Relaxed structures from a DFT study of the coincidence interface of Al(111) with Ti-terminated TiN(111)

They can include metastable forms and reference structures, such as a clean host or a free molecule. Learned potentials proposed many of the starting structures, and made any amorphous part.

A slab (Al78N36Ti48), relaxed in r2SCAN with the first 37 atoms held:
162
Lattice="9.8873 2.4465 0 -7.0623 7.3394 0 0 0 34.1752" pbc="T T F"
N 0.51 1.651 12.64
N -2.309 2.472 12.609
N 5.453 2.889 12.646
N 2.589 3.69 12.646
N -0.232 4.516 12.609
N -3.04 5.293 12.609
N 4.727 5.708 12.64
N -0.931 7.368 12.64
N -3.736 8.148 12.646
N 8.289 2.084 12.659
N -5.85 6.095 12.659
N 1.867 6.548 12.659
Ti 4.964 1.277 13.809
Ti 2.175 2.038 13.809
Ti -0.648 2.907 13.789
Ti 7.121 3.331 13.824
Ti -3.494 3.637 13.789
Ti 4.229 4.073 13.809
Ti 1.371 4.914 13.824
Ti -1.438 5.737 13.789
Ti -4.186 6.482 13.824
Ti 3.514 6.868 13.787
Ti -6.95 7.361 13.787
Ti 0.68 7.838 13.787
Al 6.525 2.104 16.095
Al -1.913 2.465 16.114
Al 3.79 2.463 16.066
Al 0.879 2.618 16.093
Al -0.424 4.862 16.114
Al 5.38 4.905 16.093
Al -3.244 4.953 16.114
Al 2.732 5.011 16.095
Al -1.952 7.204 16.093
Al -4.951 7.612 16.095
Al 9.144 2.446 16.244
Al 1.126 7.108 16.244
Al 3.923 7.619 16.244
Ti 0.024 0.016 6.535
Ti 4.966 1.241 6.532
Ti 2.143 2.054 6.532
Ti -0.682 2.87 6.533
Ti 7.084 3.278 6.534
Ti -3.509 3.685 6.533
Ti 4.259 4.092 6.532
Ti 1.436 4.908 6.534
Ti -1.39 5.726 6.533
Ti -4.213 6.541 6.534
Ti 3.554 6.946 6.535
Ti 0.728 7.764 6.535
N 1.673 0.422 7.672
N -1.152 1.239 7.669
N 6.615 1.649 7.672
N 3.79 2.463 7.673
N 0.965 3.278 7.671
N -1.86 4.094 7.668
N 5.908 4.501 7.671
N -4.687 4.907 7.669
N 3.081 5.316 7.672
N 0.258 6.134 7.669
N -2.567 6.949 7.671
N 2.377 8.171 7.67
Ti 3.318 0.831 8.89
Ti 0.497 1.646 8.888
Ti 8.265 2.056 8.889
Ti -2.329 2.461 8.886
Ti 5.438 2.87 8.89
Ti 2.612 3.686 8.89
Ti -0.212 4.504 8.886
Ti -3.04 5.316 8.886
Ti 4.729 5.722 8.888
Ti -5.863 6.129 8.889
Ti 1.904 6.542 8.889
Ti -0.92 7.359 8.888
N 0.029 0.013 10.164
N 4.968 1.244 10.165
N 2.145 2.052 10.165
N -0.679 2.87 10.154
N 7.089 3.281 10.161
N -3.511 3.682 10.154
N 4.256 4.092 10.165
N 1.431 4.911 10.161
N -1.392 5.729 10.154
N -4.214 6.535 10.161
N 3.549 6.944 10.164
N 0.729 7.77 10.164
Ti -1.146 1.236 11.427
Ti 6.62 1.659 11.426
Ti 3.79 2.463 11.427
Ti 0.968 3.274 11.422
Ti -1.86 4.094 11.409
Ti 5.903 4.5 11.422
Ti -4.692 4.904 11.427
Ti 3.07 5.315 11.426
Ti 0.257 6.141 11.427
Ti -2.565 6.952 11.422
Ti -5.384 7.753 11.426
Ti 2.377 8.171 11.432
Al -0.467 1.646 18.448
Al 5.185 1.63 18.442
Al 2.371 1.67 18.442
Al -1.86 4.094 18.435
Al 0.991 4.098 18.427
Al 3.812 4.087 18.442
Al 6.605 4.068 18.427
Al -0.438 6.524 18.448
Al -3.29 6.561 18.427
Al 5.211 6.557 18.448
Al 2.427 6.534 18.505
Al -6.117 6.586 18.505
Al 0.935 8.947 18.505
Al -0.445 3.282 20.722
Al 2.383 3.281 20.75
Al 5.201 3.271 20.75
Al 8.018 3.278 20.744
Al -4.681 5.732 20.744
Al -1.865 5.725 20.722
Al 0.969 5.717 20.744
Al 6.616 5.72 20.722
Al -3.278 8.175 20.75
Al 0.963 0.847 20.765
Al 3.804 5.719 20.765
Al -0.46 8.162 20.765
Al 2.377 8.171 20.777
Al -1.856 2.465 23.077
Al 0.966 2.466 23.079
Al 3.79 2.463 23.08
Al 6.614 2.465 23.079
Al 9.442 2.465 23.079
Al -3.273 4.904 23.077
Al -0.452 4.912 23.077
Al 2.375 4.908 23.079
Al 5.204 4.906 23.079
Al -4.683 7.354 23.079
Al -1.864 7.355 23.079
Al 0.961 7.357 23.079
Al 3.791 7.351 23.079
Al 2.375 1.649 25.361
Al 5.202 1.645 25.361
Al -0.449 1.652 25.363
Al -1.86 4.094 25.364
Al 0.963 4.095 25.363
Al 3.792 4.094 25.361
Al 6.617 4.094 25.363
Al -6.098 6.541 25.359
Al -3.273 6.538 25.363
Al -0.451 6.536 25.363
Al 2.378 6.54 25.359
Al 5.207 6.539 25.363
Al 0.964 8.986 25.359
Al 0.967 0.834 27.682
Al -0.45 3.281 27.689
Al 2.375 3.279 27.679
Al 5.204 3.279 27.679
Al 8.028 3.281 27.685
Al -4.684 5.722 27.685
Al -1.862 5.722 27.689
Al 0.962 5.724 27.685
Al 3.79 5.721 27.682
Al 6.618 5.725 27.689
Al -3.273 8.169 27.679
Al -0.451 8.172 27.682
Al 2.377 8.171 27.682

A slab (Al78N36Ti48, net moment 7.3 μB), relaxed in r2SCAN with the first 37 atoms held:
162
Lattice="9.8873 2.4465 0 -7.0623 7.3394 0 0 0 34.1752" pbc="T T F"
N 0.51 1.651 12.64
N -2.309 2.472 12.609
N 5.453 2.888 12.646
N 2.589 3.69 12.646
N -0.232 4.516 12.609
N -3.041 5.292 12.609
N 4.726 5.708 12.64
N -0.931 7.368 12.64
N -3.736 8.148 12.646
N 8.289 2.084 12.659
N -5.85 6.094 12.659
N 1.867 6.548 12.659
Ti 4.964 1.277 13.809
Ti 2.175 2.038 13.809
Ti -0.648 2.906 13.789
Ti 7.121 3.331 13.824
Ti -3.495 3.637 13.789
Ti 4.229 4.073 13.809
Ti 1.371 4.913 13.824
Ti -1.439 5.737 13.789
Ti -4.187 6.482 13.824
Ti 3.514 6.868 13.787
Ti -6.95 7.361 13.787
Ti 0.68 7.837 13.787
Al 6.525 2.104 16.095
Al -1.913 2.465 16.114
Al 3.789 2.462 16.066
Al 0.879 2.618 16.093
Al -0.424 4.862 16.114
Al 5.379 4.905 16.093
Al -3.245 4.953 16.114
Al 2.732 5.01 16.095
Al -1.953 7.204 16.093
Al -4.951 7.612 16.095
Al 9.144 2.446 16.244
Al 1.126 7.108 16.244
Al 3.923 7.619 16.244
Ti 0.024 0.016 6.529
Ti 4.966 1.241 6.526
Ti 2.143 2.054 6.526
Ti -0.682 2.869 6.528
Ti 7.084 3.278 6.528
Ti -3.51 3.685 6.528
Ti 4.259 4.092 6.526
Ti 1.436 4.908 6.528
Ti -1.39 5.726 6.528
Ti -4.214 6.541 6.528
Ti 3.553 6.946 6.529
Ti 0.728 7.764 6.529
N 1.672 0.422 7.672
N -1.152 1.239 7.669
N 6.615 1.649 7.672
N 3.789 2.462 7.673
N 0.965 3.278 7.671
N -1.86 4.093 7.668
N 5.907 4.5 7.671
N -4.687 4.907 7.669
N 3.08 5.316 7.672
N 0.257 6.134 7.669
N -2.567 6.948 7.671
N 2.377 8.171 7.67
Ti 3.318 0.831 8.891
Ti 0.497 1.646 8.889
Ti 8.265 2.056 8.89
Ti -2.329 2.461 8.887
Ti 5.438 2.87 8.891
Ti 2.612 3.686 8.891
Ti -0.212 4.504 8.887
Ti -3.04 5.315 8.887
Ti 4.729 5.722 8.889
Ti -5.863 6.129 8.89
Ti 1.904 6.542 8.89
Ti -0.92 7.359 8.889
N 0.029 0.013 10.161
N 4.967 1.244 10.162
N 2.145 2.051 10.162
N -0.679 2.87 10.151
N 7.089 3.281 10.157
N -3.511 3.682 10.151
N 4.256 4.092 10.162
N 1.431 4.911 10.157
N -1.392 5.728 10.151
N -4.214 6.535 10.157
N 3.549 6.944 10.161
N 0.728 7.769 10.161
Ti -1.146 1.236 11.428
Ti 6.619 1.659 11.427
Ti 3.789 2.462 11.428
Ti 0.968 3.274 11.424
Ti -1.86 4.093 11.411
Ti 5.903 4.5 11.424
Ti -4.693 4.904 11.428
Ti 3.07 5.315 11.427
Ti 0.257 6.141 11.428
Ti -2.565 6.952 11.424
Ti -5.384 7.752 11.427
Ti 2.377 8.171 11.433
Al -0.467 1.646 18.448
Al 5.185 1.631 18.443
Al 2.371 1.669 18.443
Al -1.86 4.093 18.435
Al 0.991 4.098 18.427
Al 3.812 4.087 18.443
Al 6.605 4.068 18.427
Al -0.438 6.524 18.448
Al -3.29 6.561 18.427
Al 5.21 6.557 18.448
Al 2.426 6.534 18.505
Al -6.117 6.586 18.505
Al 0.934 8.947 18.505
Al -0.445 3.282 20.722
Al 2.383 3.281 20.75
Al 5.201 3.271 20.75
Al 8.018 3.278 20.744
Al -4.681 5.732 20.744
Al -1.865 5.725 20.722
Al 0.969 5.717 20.744
Al 6.616 5.72 20.722
Al -3.278 8.175 20.75
Al 0.963 0.847 20.765
Al 3.804 5.718 20.765
Al -0.46 8.161 20.765
Al 2.377 8.171 20.777
Al -1.856 2.465 23.077
Al 0.966 2.465 23.079
Al 3.789 2.462 23.081
Al 6.614 2.465 23.08
Al 9.442 2.465 23.08
Al -3.273 4.904 23.077
Al -0.452 4.911 23.077
Al 2.375 4.908 23.08
Al 5.204 4.906 23.079
Al -4.683 7.354 23.08
Al -1.864 7.355 23.079
Al 0.96 7.357 23.08
Al 3.79 7.351 23.08
Al 2.375 1.648 25.361
Al 5.202 1.644 25.361
Al -0.45 1.651 25.363
Al -1.86 4.093 25.365
Al 0.963 4.095 25.363
Al 3.792 4.094 25.361
Al 6.617 4.094 25.363
Al -6.098 6.541 25.359
Al -3.274 6.537 25.363
Al -0.451 6.536 25.363
Al 2.378 6.54 25.359
Al 5.206 6.539 25.363
Al 0.964 8.985 25.359
Al 0.967 0.834 27.683
Al -0.45 3.28 27.689
Al 2.375 3.279 27.679
Al 5.204 3.279 27.679
Al 8.028 3.28 27.686
Al -4.684 5.722 27.686
Al -1.862 5.722 27.689
Al 0.962 5.724 27.686
Al 3.79 5.721 27.683
Al 6.617 5.724 27.689
Al -3.273 8.169 27.679
Al -0.451 8.172 27.683
Al 2.377 8.171 27.683
